Relaxed structures from a DFT study of Co(CO)(NO) adsorbed on Co(0001)

They can include metastable forms and reference structures, such as a clean host or a free molecule. Learned potentials proposed many of the starting structures, and made any amorphous part.

A slab (CCo65NO2, net moment 102.9 μB), relaxed in rev-vdW-DF2 with the first 32 atoms held:
69
Lattice="9.913 0 0 -4.9565 8.5849 0 0 0 22.5" pbc="T T F"
Co 0 1.431 6
Co 2.478 1.431 6
Co 4.957 1.431 6
Co 7.435 1.431 6
Co -1.239 3.577 6
Co 1.239 3.577 6
Co 3.717 3.577 6
Co 6.196 3.577 6
Co -2.478 5.723 6
Co 0 5.723 6
Co 2.478 5.723 6
Co 4.957 5.723 6
Co -3.717 7.87 6
Co -1.239 7.87 6
Co 1.239 7.87 6
Co 3.717 7.87 6
Co 1.239 0.715 8.001
Co 3.717 0.715 8.001
Co 6.196 0.715 8.001
Co 8.674 0.715 8.001
Co 0 2.862 8.001
Co 2.478 2.862 8.001
Co 4.957 2.862 8.001
Co 7.435 2.862 8.001
Co -1.239 5.008 8.001
Co 1.239 5.008 8.001
Co 3.717 5.008 8.001
Co 6.196 5.008 8.001
Co -2.478 7.154 8.001
Co 0 7.154 8.001
Co 2.478 7.154 8.001
Co 4.957 7.154 8.001
Co 0.009 1.428 10.029
Co 2.478 1.429 10.034
Co 4.961 1.427 10.036
Co 7.442 1.43 10.031
Co -1.234 3.579 10.029
Co 1.239 3.572 10.049
Co 3.722 3.565 10.02
Co 6.197 3.582 10.046
Co -2.476 5.722 10.048
Co 0.002 5.717 10.032
Co 2.475 5.726 10.022
Co 4.98 5.733 9.998
Co -3.713 7.864 10.045
Co -1.233 7.869 10.035
Co 1.244 7.868 10.038
Co 3.725 7.86 10.049
Co 3.724 5.006 11.931
Co 1.241 0.701 11.97
Co 3.716 0.719 11.975
Co 6.208 0.719 11.971
Co 8.684 0.716 11.967
Co -0.023 2.847 12.033
Co 4.949 2.825 11.977
Co 2.495 2.859 12.046
Co 7.442 2.866 11.965
Co -1.247 5.011 11.971
Co 1.247 5.024 12.044
Co 0.003 7.147 11.974
Co -2.443 7.17 11.975
Co 2.447 7.162 11.981
Co 6.23 4.983 12.059
Co 4.955 7.192 12.058
N 4.91 5.697 13.154
C 1.126 3.517 13.341
Co 2.849 4.533 14.012
O 4.45 5.445 14.357
O 1.259 3.602 14.588

A slab (CCo65NO2, net moment 103.1 μB), relaxed in rev-vdW-DF2 with the first 32 atoms held:
69
Lattice="9.913 0 0 -4.9565 8.5849 0 0 0 22.5" pbc="T T F"
Co 0 1.431 6
Co 2.478 1.431 6
Co 4.957 1.431 6
Co 7.435 1.431 6
Co -1.239 3.577 6
Co 1.239 3.577 6
Co 3.717 3.577 6
Co 6.196 3.577 6
Co -2.478 5.723 6
Co 0 5.723 6
Co 2.478 5.723 6
Co 4.957 5.723 6
Co -3.717 7.87 6
Co -1.239 7.87 6
Co 1.239 7.87 6
Co 3.717 7.87 6
Co 1.239 0.715 8.001
Co 3.717 0.715 8.001
Co 6.196 0.715 8.001
Co 8.674 0.715 8.001
Co 0 2.862 8.001
Co 2.478 2.862 8.001
Co 4.957 2.862 8.001
Co 7.435 2.862 8.001
Co -1.239 5.008 8.001
Co 1.239 5.008 8.001
Co 3.717 5.008 8.001
Co 6.196 5.008 8.001
Co -2.478 7.154 8.001
Co 0 7.154 8.001
Co 2.478 7.154 8.001
Co 4.957 7.154 8.001
Co -0.005 1.421 10.048
Co 2.478 1.429 10.036
Co 4.965 1.428 10.038
Co 7.447 1.423 10.044
Co -1.233 3.576 10.03
Co 1.245 3.576 10.031
Co 3.728 3.571 10.037
Co 6.202 3.58 10.05
Co -2.482 5.718 10.044
Co 0.008 5.723 10.029
Co 2.493 5.73 10.044
Co 4.965 5.708 10.013
Co -3.702 7.87 10.017
Co -1.23 7.868 10.031
Co 1.248 7.869 10.03
Co 3.717 7.873 10.034
Co 1.243 0.71 11.976
Co 3.712 0.715 11.972
Co 6.184 0.715 11.981
Co 4.953 2.829 11.975
Co 0.013 2.881 11.964
Co 2.478 2.864 11.97
Co 7.428 2.889 11.966
Co -1.24 5.013 11.966
Co 1.246 5.016 11.968
Co 3.686 4.972 12.031
Co 0.004 7.147 11.973
Co -2.444 7.169 11.962
Co 2.435 7.161 12.021
Co 4.985 7.164 11.965
Co 8.665 0.787 12.102
Co 6.231 4.996 12.081
N 4.926 5.747 13.164
Co 3.846 7.801 13.848
C 8.336 1.046 13.9
O 4.597 6.154 14.374
O 8.073 1.731 14.832

A slab (CCo65NO2, net moment 103.2 μB), relaxed in rev-vdW-DF2 with the first 32 atoms held:
69
Lattice="9.913 0 0 -4.9565 8.5849 0 0 0 22.5" pbc="T T F"
Co 0 1.431 6
Co 2.478 1.431 6
Co 4.957 1.431 6
Co 7.435 1.431 6
Co -1.239 3.577 6
Co 1.239 3.577 6
Co 3.717 3.577 6
Co 6.196 3.577 6
Co -2.478 5.723 6
Co 0 5.723 6
Co 2.478 5.723 6
Co 4.957 5.723 6
Co -3.717 7.87 6
Co -1.239 7.87 6
Co 1.239 7.87 6
Co 3.717 7.87 6
Co 1.239 0.715 8.001
Co 3.717 0.715 8.001
Co 6.196 0.715 8.001
Co 8.674 0.715 8.001
Co 0 2.862 8.001
Co 2.478 2.862 8.001
Co 4.957 2.862 8.001
Co 7.435 2.862 8.001
Co -1.239 5.008 8.001
Co 1.239 5.008 8.001
Co 3.717 5.008 8.001
Co 6.196 5.008 8.001
Co -2.478 7.154 8.001
Co 0 7.154 8.001
Co 2.478 7.154 8.001
Co 4.957 7.154 8.001
Co -0.009 1.428 10.016
Co 2.459 1.426 10.017
Co 4.96 1.421 10.041
Co -1.246 3.571 10.038
Co 1.236 3.574 10.024
Co 3.719 3.571 10.025
Co 6.199 3.578 10.035
Co -2.471 5.731 10.04
Co 0.003 5.71 10.012
Co 2.485 5.731 10.04
Co 4.964 5.719 10.03
Co -1.231 7.871 10.032
Co 1.259 7.868 10.039
Co 3.718 7.86 10.044
Co 7.423 1.419 10.059
Co -3.705 7.866 10.053
Co 1.242 4.976 11.947
Co 1.212 0.722 12.03
Co 8.69 0.726 11.963
Co 3.687 0.804 11.979
Co 0 2.855 11.965
Co 2.477 2.878 11.959
Co 4.966 2.873 11.972
Co 7.426 2.852 11.98
Co -1.24 4.999 11.971
Co 3.738 4.995 11.958
Co 6.218 5.018 11.974
Co 0.019 7.09 11.969
Co 4.981 7.134 11.975
Co 6.162 0.73 12.093
Co 2.558 7.116 12.064
Co -2.438 7.163 12.093
N 0.917 7.97 13.369
C -2.83 8.557 13.419
O 1.939 7.383 13.938
Co -0.813 8.168 13.905
O -2.559 8.531 14.637

A slab (CCo65NO2, net moment 102.9 μB), relaxed in rev-vdW-DF2 with the first 32 atoms held:
69
Lattice="9.913 0 0 -4.9565 8.5849 0 0 0 22.5" pbc="T T F"
Co 0 1.431 6
Co 2.478 1.431 6
Co 4.957 1.431 6
Co 7.435 1.431 6
Co -1.239 3.577 6
Co 1.239 3.577 6
Co 3.717 3.577 6
Co 6.196 3.577 6
Co -2.478 5.723 6
Co 0 5.723 6
Co 2.478 5.723 6
Co 4.957 5.723 6
Co -3.717 7.87 6
Co -1.239 7.87 6
Co 1.239 7.87 6
Co 3.717 7.87 6
Co 1.239 0.715 8.001
Co 3.717 0.715 8.001
Co 6.196 0.715 8.001
Co 8.674 0.715 8.001
Co 0 2.862 8.001
Co 2.478 2.862 8.001
Co 4.957 2.862 8.001
Co 7.435 2.862 8.001
Co -1.239 5.008 8.001
Co 1.239 5.008 8.001
Co 3.717 5.008 8.001
Co 6.196 5.008 8.001
Co -2.478 7.154 8.001
Co 0 7.154 8.001
Co 2.478 7.154 8.001
Co 4.957 7.154 8.001
Co 0.011 1.43 10.03
Co 2.491 1.432 10.034
Co 4.949 1.417 10.018
Co 7.449 1.432 10.022
Co -1.232 3.578 10.033
Co 1.245 3.584 10.033
Co 3.713 3.589 10.028
Co 6.215 3.587 10.008
Co -2.472 5.727 10.033
Co 0.012 5.721 10.04
Co 4.954 5.715 10.043
Co -3.714 7.868 10.032
Co -1.227 7.873 10.046
Co 1.248 7.857 10.02
Co 2.484 5.729 10.056
Co 3.711 7.861 10.055
Co 4.996 2.86 11.939
Co 1.244 0.712 11.97
Co 3.674 0.706 12.03
Co 8.708 0.731 11.962
Co 6.21 0.751 11.975
Co 0.004 2.863 11.968
Co 2.46 2.856 12.023
Co 7.443 2.861 11.969
Co -1.235 5.01 11.969
Co 1.23 4.983 11.98
Co 6.212 5.016 11.965
Co -0.029 7.126 12.031
Co 4.948 7.141 11.975
Co -2.481 7.158 11.972
Co 3.721 5.018 12.094
Co 2.513 7.143 12.107
N 1.192 7.944 13.162
C 3.811 3.538 13.267
Co 4.995 1.497 13.926
O 0.859 8.436 14.338
O 3.993 3.092 14.428
